Relaxed structures from a DFT study of these cases:
- RuO4 adsorbed on a full inhibitor layer of isopropanol (bound by iPrOH → C3H7O* + ½ H2; 3.8 per nm²) on bare Ru(0001)
- the reaction RuO4 → RuO3* + O* at a full inhibitor layer of isopropanol (bound by iPrOH → C3H7O* + ½ H2; 3.8 per nm²) on bare Ru(0001)
- RuO4 adsorbed on a full inhibitor layer of isopropanol (bound by iPrOH → C3H7O* + ½ H2; 3.8 per nm²), less one molecule per cell, on bare Ru(0001)
- the reaction RuO4 → RuO3* + O* at a full inhibitor layer of isopropanol (bound by iPrOH → C3H7O* + ½ H2; 3.8 per nm²), less one molecule per cell, on bare Ru(0001)

They can include metastable forms and reference structures, such as a clean host or a free molecule. Learned potentials proposed many of the starting structures, and made any amorphous part.

A slab (C15H35O9Ru101), relaxed in r2SCAN+rVV10 with the first 50 atoms held:
160
Lattice="13.485 0 0 -6.7425 11.6784 0 0 0 25" pbc="T T F"
Ru 0 1.557 6
Ru 2.697 1.557 6
Ru 5.394 1.557 6
Ru 8.091 1.557 6
Ru 10.788 1.557 6
Ru -1.349 3.893 6
Ru 1.348 3.893 6
Ru 4.045 3.893 6
Ru 6.742 3.893 6
Ru 9.439 3.893 6
Ru -2.697 6.229 6
Ru 0 6.229 6
Ru 2.697 6.229 6
Ru 5.394 6.229 6
Ru 8.091 6.229 6
Ru -4.046 8.564 6
Ru -1.349 8.564 6
Ru 1.348 8.564 6
Ru 4.045 8.564 6
Ru 6.742 8.564 6
Ru -5.394 10.9 6
Ru -2.697 10.9 6
Ru 0 10.9 6
Ru 2.697 10.9 6
Ru 5.394 10.9 6
Ru 1.348 0.779 8.126
Ru 4.045 0.779 8.126
Ru 6.742 0.779 8.126
Ru 9.439 0.779 8.126
Ru 12.136 0.779 8.126
Ru 0 3.114 8.126
Ru 2.697 3.114 8.126
Ru 5.394 3.114 8.126
Ru 8.091 3.114 8.126
Ru 10.788 3.114 8.126
Ru -1.349 5.45 8.126
Ru 1.348 5.45 8.126
Ru 4.045 5.45 8.126
Ru 6.742 5.45 8.126
Ru 9.439 5.45 8.126
Ru -2.697 7.786 8.126
Ru 0 7.786 8.126
Ru 2.697 7.786 8.126
Ru 5.394 7.786 8.126
Ru 8.091 7.786 8.126
Ru -4.046 10.121 8.126
Ru -1.349 10.121 8.126
Ru 1.348 10.121 8.126
Ru 4.045 10.121 8.126
Ru 6.742 10.121 8.126
Ru 10.789 1.56 10.216
Ru 1.358 3.901 10.219
Ru 6.739 3.899 10.244
Ru 9.444 3.902 10.25
Ru 8.1 6.223 10.243
Ru 4.046 8.552 10.212
Ru -5.383 10.901 10.216
Ru -0.008 10.902 10.22
Ru 0.008 1.557 10.275
Ru 2.694 1.567 10.259
Ru 5.406 1.566 10.252
Ru 8.08 1.555 10.264
Ru -1.35 3.898 10.262
Ru 4.045 3.876 10.258
Ru -2.696 6.236 10.267
Ru -0.001 6.227 10.256
Ru 2.686 6.242 10.27
Ru 5.411 6.23 10.261
Ru -4.04 8.565 10.254
Ru -1.351 8.562 10.261
Ru 1.356 8.559 10.281
Ru 6.736 8.554 10.266
Ru -2.694 10.887 10.264
Ru 2.692 10.896 10.268
Ru 5.389 10.898 10.26
Ru 1.347 0.733 12.316
Ru 4.045 0.838 12.276
Ru 6.744 0.782 12.326
Ru 9.478 0.79 12.298
Ru 12.097 0.795 12.299
Ru 0.062 3.135 12.3
Ru 2.711 3.105 12.332
Ru 5.4 3.116 12.304
Ru 8.034 3.12 12.279
Ru 10.786 3.071 12.288
Ru 4.086 5.425 12.275
Ru 1.37 5.458 12.331
Ru 6.72 5.45 12.301
Ru 0.048 7.755 12.297
Ru 2.703 7.789 12.347
Ru 5.407 7.783 12.328
Ru 8.052 7.753 12.281
Ru -4.067 10.138 12.311
Ru -1.328 10.146 12.311
Ru 4.052 10.067 12.298
Ru 6.778 10.146 12.284
Ru 1.303 10.156 12.307
Ru -1.365 5.445 12.355
Ru 9.404 5.439 12.353
Ru -2.694 7.826 12.355
O 10.782 1.54 13.826
O 4.12 8.568 13.823
O -5.461 10.85 13.844
O -0.023 10.965 13.841
O 1.461 3.942 13.856
O -1.349 5.43 14.293
O 9.187 5.528 14.292
O -2.713 7.91 14.305
H 3.424 2.674 15.13
H 3.832 4.39 15.132
Ru -2.798 6.248 15.1
H 7.365 8.622 15.054
H 4.835 0.509 15.204
H 1.882 6.124 15.241
H 6.277 1.524 15.267
C 10.774 1.544 15.269
H -0.569 1.673 15.321
H 8.637 1.769 15.316
C 1.715 3.994 15.289
H 5.642 7.007 15.322
C 4.307 8.7 15.252
H 2.723 10.136 15.318
C -5.676 10.72 15.266
C -0.078 11.075 15.283
H -1.397 3.239 15.419
H 9.53 3.294 15.409
H 5.106 9.443 15.369
H 6.767 11.028 15.433
H -0.052 8.928 15.453
H -4.438 8.979 15.483
H -1.66 9.64 15.541
H 10.752 0.486 15.567
C 5.829 0.604 15.649
H 1.889 1 15.605
C 3.161 3.64 15.566
H 0.958 11.232 15.608
C 12.053 2.195 15.745
C 9.523 2.251 15.738
H 1.058 3.234 15.726
H 0.282 5.552 15.723
H 3.955 6.631 15.707
H 2.223 8.487 15.726
C 8.008 9.273 15.657
C 1.348 5.363 15.82
C 4.745 7.373 15.828
C 3.02 9.225 15.843
C -0.619 9.779 15.84
H -3.708 11.342 15.832
C -4.74 11.661 15.986
H 3.334 3.6 16.645
H 5.723 0.68 16.734
H 7.768 9.119 16.712
H 9.452 2.23 16.827
H 12.119 2.164 16.836
O -2.781 6.19 16.789
H 1.64 5.449 16.87
H 4.962 7.48 16.893
H 3.142 9.447 16.905
H -0.556 9.774 16.93
H -4.946 11.661 17.059

A slab (C15H35O9Ru101), relaxed in r2SCAN+rVV10 with the first 50 atoms held:
160
Lattice="13.485 0 0 -6.7425 11.6784 0 0 0 25" pbc="T T F"
Ru 0 1.557 6
Ru 2.697 1.557 6
Ru 5.394 1.557 6
Ru 8.091 1.557 6
Ru 10.788 1.557 6
Ru -1.349 3.893 6
Ru 1.348 3.893 6
Ru 4.045 3.893 6
Ru 6.742 3.893 6
Ru 9.439 3.893 6
Ru -2.697 6.229 6
Ru 0 6.229 6
Ru 2.697 6.229 6
Ru 5.394 6.229 6
Ru 8.091 6.229 6
Ru -4.046 8.564 6
Ru -1.349 8.564 6
Ru 1.348 8.564 6
Ru 4.045 8.564 6
Ru 6.742 8.564 6
Ru -5.394 10.9 6
Ru -2.697 10.9 6
Ru 0 10.9 6
Ru 2.697 10.9 6
Ru 5.394 10.9 6
Ru 1.348 0.779 8.126
Ru 4.045 0.779 8.126
Ru 6.742 0.779 8.126
Ru 9.439 0.779 8.126
Ru 12.136 0.779 8.126
Ru 0 3.114 8.126
Ru 2.697 3.114 8.126
Ru 5.394 3.114 8.126
Ru 8.091 3.114 8.126
Ru 10.788 3.114 8.126
Ru -1.349 5.45 8.126
Ru 1.348 5.45 8.126
Ru 4.045 5.45 8.126
Ru 6.742 5.45 8.126
Ru 9.439 5.45 8.126
Ru -2.697 7.786 8.126
Ru 0 7.786 8.126
Ru 2.697 7.786 8.126
Ru 5.394 7.786 8.126
Ru 8.091 7.786 8.126
Ru -4.046 10.121 8.126
Ru -1.349 10.121 8.126
Ru 1.348 10.121 8.126
Ru 4.045 10.121 8.126
Ru 6.742 10.121 8.126
Ru 10.792 1.555 10.208
Ru 1.357 3.901 10.217
Ru 9.438 3.864 10.196
Ru -2.694 6.245 10.245
Ru 8.092 6.232 10.241
Ru 4.046 8.552 10.215
Ru -5.374 10.908 10.228
Ru -0.004 10.905 10.21
Ru 5.386 10.906 10.247
Ru 8.075 1.55 10.259
Ru 0.004 1.568 10.27
Ru 2.697 1.573 10.257
Ru 5.407 1.569 10.263
Ru -1.35 3.902 10.274
Ru 4.048 3.878 10.267
Ru 6.738 3.91 10.261
Ru 0.002 6.218 10.259
Ru 2.686 6.241 10.271
Ru 5.417 6.223 10.268
Ru -4.042 8.586 10.255
Ru -1.357 8.564 10.263
Ru 1.358 8.56 10.272
Ru 6.747 8.562 10.273
Ru -2.708 10.892 10.276
Ru 2.69 10.901 10.263
Ru 1.342 0.744 12.305
Ru 4.038 0.836 12.286
Ru 6.741 0.77 12.329
Ru 9.475 0.801 12.29
Ru 12.1 0.797 12.297
Ru 2.708 3.11 12.339
Ru 5.405 3.135 12.311
Ru 8.051 3.119 12.278
Ru 10.785 3.087 12.301
Ru 0.048 3.161 12.308
Ru 9.443 5.341 12.262
Ru 4.082 5.422 12.288
Ru 1.366 5.46 12.335
Ru 0.043 7.751 12.284
Ru 2.699 7.794 12.348
Ru 5.37 7.81 12.305
Ru 4.048 10.075 12.285
Ru -1.304 10.159 12.291
Ru 1.305 10.157 12.302
Ru 6.743 10.172 12.283
Ru -1.408 5.504 12.361
Ru 6.774 5.482 12.421
Ru 8.009 7.737 12.401
Ru -2.601 7.759 12.4
Ru -4.05 10.2 12.401
O -4.018 8.573 13.529
O 10.783 1.515 13.815
O 1.401 3.935 13.838
O 4.075 8.61 13.825
O -0.063 10.918 13.86
O -5.558 10.963 13.863
O -2.207 6.591 14.044
O 7.634 6.573 14.055
Ru 9.459 6.031 14.512
H 4.749 0.555 15.073
H 3.527 4.8 15.136
H -2.051 9.631 15.146
H 8.666 0.961 15.223
H 2.646 10.292 15.19
C 10.767 1.369 15.254
C 1.509 4.07 15.278
H 1.311 6.209 15.262
H -0.526 8.756 15.304
C 4.183 8.801 15.253
H 7.163 8.912 15.301
C -0.32 10.908 15.284
C -5.829 11.019 15.28
H 11.05 0.323 15.439
H 1.877 1.257 15.36
H 6.275 1.382 15.402
H -0.712 2.097 15.358
H 3.415 3.058 15.371
H -0.23 5.35 15.374
H 5.447 7.063 15.434
H 4.992 9.531 15.385
H 6.627 11.398 15.357
C 5.681 0.498 15.646
H 9.081 2.661 15.556
H 11.525 3.339 15.629
H 2.066 8.668 15.595
C -1.072 9.643 15.636
C 9.362 1.622 15.745
H 0.986 3.207 15.7
C 2.972 4.015 15.659
O 9.493 4.84 15.709
C 0.81 5.342 15.706
C 2.88 9.382 15.749
C 11.807 2.302 15.827
H 3.729 6.784 15.802
H 0.661 10.904 15.771
C 1.87 0.319 15.919
C 4.555 7.49 15.901
H -4.7 9.283 15.875
C 7.75 9.63 15.876
H -3.862 11.586 15.917
H 5.441 0.513 16.712
H 3.095 4.155 16.735
H -1.218 9.575 16.717
H 9.293 1.434 16.819
H 0.832 5.437 16.794
H 2.944 9.624 16.813
H 11.899 2.163 16.907
H 7.384 9.644 16.906
H 1.579 0.522 16.953
H 4.756 7.638 16.965

A slab (C15H35O9Ru101, net moment 0.4 μB), relaxed in r2SCAN+rVV10 with the first 50 atoms held:
160
Lattice="13.485 0 0 -6.7425 11.6784 0 0 0 25" pbc="T T F"
Ru 0 1.557 6
Ru 2.697 1.557 6
Ru 5.394 1.557 6
Ru 8.091 1.557 6
Ru 10.788 1.557 6
Ru -1.349 3.893 6
Ru 1.348 3.893 6
Ru 4.045 3.893 6
Ru 6.742 3.893 6
Ru 9.439 3.893 6
Ru -2.697 6.229 6
Ru 0 6.229 6
Ru 2.697 6.229 6
Ru 5.394 6.229 6
Ru 8.091 6.229 6
Ru -4.046 8.564 6
Ru -1.349 8.564 6
Ru 1.348 8.564 6
Ru 4.045 8.564 6
Ru 6.742 8.564 6
Ru -5.394 10.9 6
Ru -2.697 10.9 6
Ru 0 10.9 6
Ru 2.697 10.9 6
Ru 5.394 10.9 6
Ru 1.348 0.779 8.126
Ru 4.045 0.779 8.126
Ru 6.742 0.779 8.126
Ru 9.439 0.779 8.126
Ru 12.136 0.779 8.126
Ru 0 3.114 8.126
Ru 2.697 3.114 8.126
Ru 5.394 3.114 8.126
Ru 8.091 3.114 8.126
Ru 10.788 3.114 8.126
Ru -1.349 5.45 8.126
Ru 1.348 5.45 8.126
Ru 4.045 5.45 8.126
Ru 6.742 5.45 8.126
Ru 9.439 5.45 8.126
Ru -2.697 7.786 8.126
Ru 0 7.786 8.126
Ru 2.697 7.786 8.126
Ru 5.394 7.786 8.126
Ru 8.091 7.786 8.126
Ru -4.046 10.121 8.126
Ru -1.349 10.121 8.126
Ru 1.348 10.121 8.126
Ru 4.045 10.121 8.126
Ru 6.742 10.121 8.126
Ru 10.791 1.556 10.209
Ru 1.358 3.901 10.217
Ru 9.439 3.862 10.201
Ru -2.69 6.246 10.242
Ru 8.089 6.233 10.239
Ru 4.046 8.552 10.215
Ru -5.374 10.908 10.227
Ru -0.004 10.904 10.21
Ru 5.386 10.905 10.247
Ru 8.075 1.549 10.259
Ru 0.004 1.567 10.27
Ru 2.697 1.573 10.257
Ru 5.407 1.569 10.263
Ru -1.349 3.901 10.273
Ru 4.047 3.878 10.266
Ru 6.736 3.909 10.259
Ru 0.003 6.218 10.259
Ru 2.686 6.242 10.271
Ru 5.418 6.223 10.268
Ru -4.042 8.584 10.255
Ru -1.357 8.564 10.263
Ru 1.358 8.56 10.273
Ru 6.747 8.561 10.274
Ru -2.708 10.892 10.276
Ru 2.69 10.901 10.264
Ru 9.441 5.342 12.249
Ru 1.342 0.743 12.305
Ru 4.038 0.835 12.287
Ru 6.741 0.77 12.329
Ru 9.475 0.801 12.291
Ru 12.1 0.797 12.296
Ru 2.708 3.109 12.339
Ru 5.405 3.135 12.311
Ru 8.049 3.118 12.278
Ru 10.785 3.088 12.303
Ru 0.048 3.16 12.308
Ru 4.081 5.422 12.287
Ru 1.367 5.46 12.335
Ru 0.043 7.75 12.284
Ru 2.698 7.793 12.349
Ru 5.37 7.809 12.306
Ru 4.049 10.075 12.285
Ru -1.304 10.158 12.291
Ru 1.305 10.157 12.302
Ru 6.743 10.171 12.283
Ru -1.41 5.502 12.358
Ru 6.777 5.481 12.418
Ru 8.01 7.732 12.402
Ru -2.602 7.753 12.4
Ru -4.05 10.199 12.402
O -4.016 8.573 13.53
O 10.784 1.516 13.814
O 1.402 3.936 13.838
O 4.076 8.609 13.824
O -0.063 10.917 13.86
O -5.557 10.962 13.862
O -2.2 6.58 14.042
O 7.633 6.565 14.057
Ru 9.461 6.047 14.537
H 4.753 0.559 15.075
H 3.527 4.799 15.139
H 8.668 0.965 15.22
H -2.056 9.637 15.151
H 2.649 10.291 15.192
C 10.769 1.371 15.253
C 1.509 4.07 15.278
H 1.314 6.209 15.265
H -0.533 8.755 15.298
C 4.185 8.8 15.252
H 7.163 8.911 15.299
C -0.319 10.908 15.284
C -5.826 11.018 15.28
H 11.052 0.325 15.438
H 1.886 1.253 15.359
H 6.28 1.382 15.405
H -0.711 2.099 15.356
H 3.414 3.057 15.37
H -0.23 5.351 15.371
H 5.45 7.062 15.431
H 4.994 9.53 15.383
H 6.631 11.399 15.358
C 5.685 0.499 15.648
H 9.081 2.662 15.561
H 11.528 3.341 15.63
H 2.068 8.667 15.597
C -1.074 9.643 15.636
C 9.364 1.624 15.745
H 0.985 3.206 15.698
C 2.971 4.013 15.659
C 0.81 5.341 15.706
C 11.809 2.304 15.826
O 9.498 4.874 15.75
H 3.733 6.782 15.803
C 2.883 9.381 15.751
H 0.662 10.901 15.771
C 1.875 0.316 15.919
C 4.559 7.489 15.9
H -4.7 9.281 15.876
C 7.751 9.628 15.876
H -3.858 11.58 15.918
H 5.444 0.512 16.714
H 3.093 4.152 16.737
H -1.214 9.572 16.718
H 9.296 1.429 16.819
H 0.829 5.434 16.795
H 2.948 9.623 16.815
H 11.901 2.163 16.906
H 7.383 9.641 16.905
H 1.585 0.52 16.952
H 4.762 7.637 16.963
